Relaxed structures from a DFT study of N on O's site next to N on O's site in InGaZnO4 (P2/m); Ga and Zn ordered in rows

They can include metastable forms, forms that only their symmetry keeps from distorting, and reference structures, such as a clean host or a free molecule. Many lattices were held, and may come from another functional. Learned potentials proposed many of the starting structures, and made any amorphous part.

A supercell with the defect (12 Ga, 12 In, 2 N, 46 O and 12 Zn atoms, charge +1, net moment 1 μB), relaxed in r2SCAN:
84
Lattice="1.6403 4.7527 -8.5799 1.5974 -6.6892 -8.6074 -9.9304 5.6838 -0.0275" pbc="T T T"
Ga -1.699 0.918 -17.15
O -0.088 -0.063 -16.98
O -5.013 2.893 -16.853
O -1.775 0.9 -15.028
O -6.745 3.754 -14.921
Ga -5.031 2.853 -14.78
Zn -0.157 -0.059 -14.541
Ga -6.958 5.527 -14.359
O -5.026 2.857 -12.856
O -3.331 -0.083 -12.834
O -1.651 2.837 -12.664
O 1.588 -2.848 -12.639
O 0 -0.024 -12.568
O -6.744 5.688 -12.566
In -4.976 0.884 -11.849
In -6.668 3.761 -11.656
In -3.346 3.793 -11.731
In -0.061 -1.956 -11.552
In -1.703 0.919 -11.641
In 1.57 0.953 -11.433
O -6.594 1.834 -10.745
O -3.407 1.862 -10.714
O -0.012 -3.906 -10.553
O -5.025 -0.982 -10.57
O -1.755 -0.999 -10.619
O -4.995 4.685 -10.644
O -6.66 7.609 -10.57
O -1.711 4.748 -10.535
O 1.62 -1.02 -10.427
O -0.076 1.921 -10.448
Ga -6.382 1.994 -8.953
Zn -3.251 1.897 -8.741
Zn -4.911 4.77 -8.667
Ga -5.013 -0.969 -8.617
Zn -1.682 -1.006 -8.639
Zn -8.333 -0.86 -8.592
Ga -1.681 4.756 -8.575
Zn -6.648 7.618 -8.597
Zn 0.057 -3.894 -8.547
Ga -0.037 1.905 -8.505
Ga -8.306 4.669 -8.53
O -3.417 -1.955 -8.382
O -4.949 0.942 -8.398
O -6.592 3.767 -8.39
O -0.058 3.808 -8.352
O -1.633 0.939 -8.254
O 1.575 0.897 -8.341
O -3.258 3.796 -8.279
O -4.924 6.682 -8.269
O 0.009 -1.952 -8.229
N -7.772 1.225 -7.994
N -7.208 1.545 -6.736
O -5.056 -0.962 -6.474
O -8.325 4.629 -6.457
O -0.082 1.846 -6.407
O -1.746 4.731 -6.396
O -0.1 -3.857 -6.305
O -1.63 -0.96 -6.321
O -3.32 1.901 -6.302
O -4.947 4.719 -6.324
O -6.581 7.63 -6.335
Zn -5.108 0.981 -6.157
Ga -4.968 6.622 -6.17
Zn -3.365 -1.908 -6.064
Ga -0.034 -1.945 -6.084
Ga -1.709 0.92 -6.133
Zn -6.646 3.627 -6.139
Ga -3.324 3.771 -6.1
Zn -8.288 6.593 -6.105
Zn -0.093 3.757 -6.009
O -1.687 0.929 -4.181
O -5.036 0.991 -4.15
O -0.023 -1.934 -4.132
O -6.628 3.721 -4.134
O -3.294 3.779 -4.14
O -8.275 6.602 -4.133
In -0.021 1.883 -3.124
In -8.287 4.729 -3.062
In -4.976 4.722 -3.081
In -1.669 -0.948 -3.014
In -6.624 1.891 -2.971
In -3.322 1.887 -3.048
O -0.017 0.052 -1.962
O -4.958 2.845 -1.915

A supercell with the defect (12 Ga, 12 In, 2 N, 46 O and 12 Zn atoms, charge +1, net moment 1 μB), relaxed in HSE06:
84
Lattice="1.6403 4.7527 -8.5799 1.5974 -6.6892 -8.6074 -9.9304 5.6838 -0.0275" pbc="T T T"
Ga -1.707 0.914 -17.16
O -0.103 -0.073 -16.985
O -5.003 2.888 -16.853
O -1.78 0.895 -15.021
O -6.74 3.755 -14.911
Ga -5.028 2.849 -14.769
Zn -0.156 -0.06 -14.539
Ga -6.954 5.53 -14.361
O -3.34 -0.082 -12.823
O -5.026 2.852 -12.847
O -1.654 2.838 -12.651
O 1.589 -2.853 -12.624
O -0.005 -0.024 -12.56
O -6.747 5.68 -12.573
In -4.977 0.885 -11.836
In -6.669 3.76 -11.656
In -3.347 3.792 -11.728
In -0.06 -1.955 -11.555
In -1.703 0.919 -11.641
In 1.57 0.952 -11.444
O -6.591 1.841 -10.737
O -3.402 1.861 -10.721
O -4.997 4.69 -10.659
O -0.017 -3.903 -10.563
O -5.025 -0.987 -10.573
O -1.754 -1.001 -10.632
O -6.661 7.604 -10.588
O -0.068 1.92 -10.459
O -1.706 4.75 -10.545
O 1.619 -1.016 -10.435
Ga -6.385 1.992 -8.95
Zn -3.252 1.898 -8.742
Zn -4.912 4.771 -8.676
Zn 0.035 -3.878 -8.554
Ga -5.014 -0.975 -8.623
Zn -1.687 -1.001 -8.648
Zn -8.329 -0.884 -8.597
Ga -1.685 4.752 -8.588
Zn -6.646 7.614 -8.609
Ga -0.039 1.902 -8.516
Ga -8.311 4.673 -8.54
O -3.423 -1.963 -8.391
O -4.952 0.935 -8.407
O -6.598 3.767 -8.398
O -0.07 3.801 -8.359
O -1.627 0.943 -8.261
O 1.57 0.897 -8.348
O -3.254 3.802 -8.291
O -4.92 6.683 -8.271
O 0.011 -1.94 -8.235
N -7.763 1.227 -7.986
N -7.216 1.542 -6.745
O -5.059 -0.974 -6.468
O -8.336 4.634 -6.457
O -0.085 1.844 -6.405
O -1.751 4.726 -6.384
O -0.096 -3.85 -6.296
O -1.626 -0.952 -6.312
O -3.305 1.911 -6.298
O -4.935 4.727 -6.317
O -6.575 7.63 -6.327
Ga -4.966 6.626 -6.158
Zn -3.361 -1.914 -6.055
Ga -0.035 -1.939 -6.079
Ga -1.701 0.925 -6.124
Zn -5.084 0.964 -6.149
Zn -6.65 3.654 -6.134
Ga -3.321 3.776 -6.088
Zn -8.29 6.598 -6.094
Zn -0.094 3.757 -6
O -1.685 0.932 -4.173
O -0.024 -1.928 -4.129
O -5.031 0.987 -4.14
O -6.627 3.725 -4.124
O -3.299 3.777 -4.131
O -8.274 6.606 -4.115
In -0.022 1.882 -3.115
In -8.288 4.729 -3.062
In -4.977 4.722 -3.078
In -1.669 -0.948 -3.017
In -6.624 1.891 -2.98
In -3.322 1.887 -3.048
O -0.018 0.049 -1.972
O -4.96 2.842 -1.924

A supercell with the defect (12 Ga, 12 In, 2 N, 46 O and 12 Zn atoms, charge +1, net moment 1 μB), relaxed in PBEsol:
84
Lattice="1.6403 4.7527 -8.5799 1.5974 -6.6892 -8.6074 -9.9304 5.6838 -0.0275" pbc="T T T"
Ga -1.697 0.917 -17.15
O -0.082 -0.062 -16.978
O -5.018 2.894 -16.852
O -1.774 0.9 -15.028
O -6.751 3.758 -14.924
Ga -5.03 2.855 -14.779
Zn -0.158 -0.06 -14.539
Ga -6.961 5.528 -14.346
O -5.026 2.857 -12.856
O -3.329 -0.085 -12.835
O -1.651 2.837 -12.667
O 1.588 -2.848 -12.64
O 0.001 -0.024 -12.569
O -6.743 5.691 -12.558
In -4.974 0.882 -11.853
In -6.668 3.761 -11.656
In -3.345 3.794 -11.733
In -0.061 -1.957 -11.55
In -1.703 0.919 -11.641
In 1.568 0.955 -11.428
O -6.594 1.831 -10.753
O -3.407 1.862 -10.714
O -5.024 -0.981 -10.572
O -1.756 -0.999 -10.617
O -4.995 4.685 -10.642
O -6.658 7.61 -10.566
O -0.011 -3.906 -10.549
O -1.711 4.748 -10.538
O 1.62 -1.02 -10.427
O -0.078 1.923 -10.448
Ga -6.378 1.995 -8.965
Zn -3.25 1.898 -8.742
Zn -4.909 4.77 -8.666
Ga -5.014 -0.97 -8.618
Zn -1.681 -1.006 -8.64
Zn -8.331 -0.84 -8.588
Ga -1.679 4.758 -8.575
Zn -6.647 7.621 -8.595
Zn 0.074 -3.902 -8.543
Ga -0.037 1.908 -8.505
Ga -8.308 4.667 -8.53
O -3.414 -1.954 -8.377
O -4.946 0.946 -8.395
O -6.587 3.764 -8.386
O -1.634 0.938 -8.255
O 1.578 0.898 -8.338
O -3.257 3.796 -8.28
O -0.053 3.814 -8.349
O -4.924 6.68 -8.268
O 0.007 -1.957 -8.227
N -7.76 1.231 -7.994
N -7.219 1.538 -6.737
O -5.054 -0.958 -6.476
O -8.321 4.628 -6.459
O -0.081 1.847 -6.408
O -1.748 4.731 -6.395
O -0.102 -3.86 -6.308
O -1.633 -0.96 -6.326
O -3.326 1.9 -6.306
O -4.952 4.714 -6.326
O -6.584 7.629 -6.339
Zn -5.122 0.987 -6.16
Ga -4.968 6.619 -6.17
Zn -3.367 -1.909 -6.064
Ga -0.034 -1.945 -6.084
Ga -1.711 0.921 -6.134
Zn -6.647 3.609 -6.143
Ga -3.327 3.77 -6.1
Zn -8.289 6.591 -6.107
Zn -0.097 3.758 -6.009
O -1.688 0.929 -4.181
O -5.036 0.991 -4.154
O -0.023 -1.934 -4.13
O -6.63 3.72 -4.138
O -3.294 3.779 -4.138
O -8.275 6.601 -4.137
In -0.023 1.882 -3.125
In -8.288 4.729 -3.062
In -4.978 4.721 -3.083
In -1.668 -0.946 -3.013
In -6.621 1.892 -2.97
In -3.322 1.887 -3.048
O -0.015 0.054 -1.958
O -4.957 2.845 -1.915

A supercell with the defect (12 Ga, 12 In, 2 N, 46 O and 12 Zn atoms, charge +1, net moment 1 μB), relaxed in RPBE:
84
Lattice="1.6403 4.7527 -8.5799 1.5974 -6.6892 -8.6074 -9.9304 5.6838 -0.0275" pbc="T T T"
O -0.072 -0.055 -16.98
O -5.023 2.906 -16.863
O -1.776 0.905 -15.025
O -6.752 3.76 -14.921
Ga -5.032 2.864 -14.782
Zn -0.163 -0.058 -14.531
Ga -6.963 5.528 -14.337
O -5.031 2.862 -12.858
O -3.32 -0.086 -12.841
O -1.645 2.836 -12.669
O 1.585 -2.84 -12.645
O 0.009 -0.025 -12.564
O -6.732 5.704 -12.551
In -4.976 0.881 -11.868
In -6.669 3.761 -11.655
In -3.344 3.796 -11.742
In -1.703 0.919 -11.641
In -0.063 -1.959 -11.538
In 1.569 0.956 -11.416
O -6.606 1.818 -10.76
O -3.416 1.863 -10.719
O -5.024 -0.976 -10.579
O -1.763 -0.998 -10.614
O -4.993 4.677 -10.637
O -6.658 7.616 -10.556
O -0.007 -3.916 -10.548
O -1.718 4.747 -10.535
O 1.624 -1.024 -10.425
O -0.087 1.924 -10.442
Ga -6.375 1.994 -8.974
Zn -3.245 1.896 -8.751
Zn -4.906 4.771 -8.662
Ga -3.329 -3.831 -8.567
Ga -5.016 -0.965 -8.627
Zn -1.676 -1.015 -8.636
Zn -8.337 -0.809 -8.589
Ga -1.678 4.761 -8.573
Zn -6.651 7.63 -8.586
Zn 0.1 -3.924 -8.542
Ga -0.035 1.911 -8.501
Ga -8.306 4.658 -8.527
O -3.419 -1.948 -8.378
O -4.945 0.947 -8.399
O -6.586 3.762 -8.389
O -0.045 3.819 -8.355
O -1.631 0.934 -8.258
O 1.579 0.894 -8.344
O -3.255 3.792 -8.28
O -4.924 6.685 -8.279
O 0.011 -1.97 -8.24
N -7.763 1.23 -7.998
N -7.216 1.538 -6.733
O -5.058 -0.945 -6.464
O -0.081 1.843 -6.397
O -8.314 4.615 -6.447
O -1.75 4.735 -6.396
O -0.103 -3.861 -6.305
O -1.629 -0.966 -6.326
O -3.336 1.894 -6.303
O -4.961 4.709 -6.321
O -6.584 7.634 -6.331
Zn -5.148 1.008 -6.162
Ga -4.97 6.617 -6.174
Zn -3.372 -1.9 -6.067
Ga -0.032 -1.949 -6.076
Ga -1.718 0.917 -6.137
Zn -6.641 3.577 -6.142
Ga -3.327 3.767 -6.102
Zn -8.284 6.581 -6.117
Zn -0.099 3.757 -6.012
O -1.695 0.923 -4.186
O -5.041 1 -4.155
O -0.024 -1.939 -4.125
O -6.631 3.715 -4.14
O -3.287 3.781 -4.141
O -8.277 6.595 -4.147
In -0.027 1.88 -3.144
In -8.287 4.729 -3.062
In -4.979 4.72 -3.091
In -1.667 -0.946 -3.004
In -6.618 1.893 -2.951
In -3.322 1.887 -3.048
O -0.014 0.059 -1.956
O -4.95 2.852 -1.911
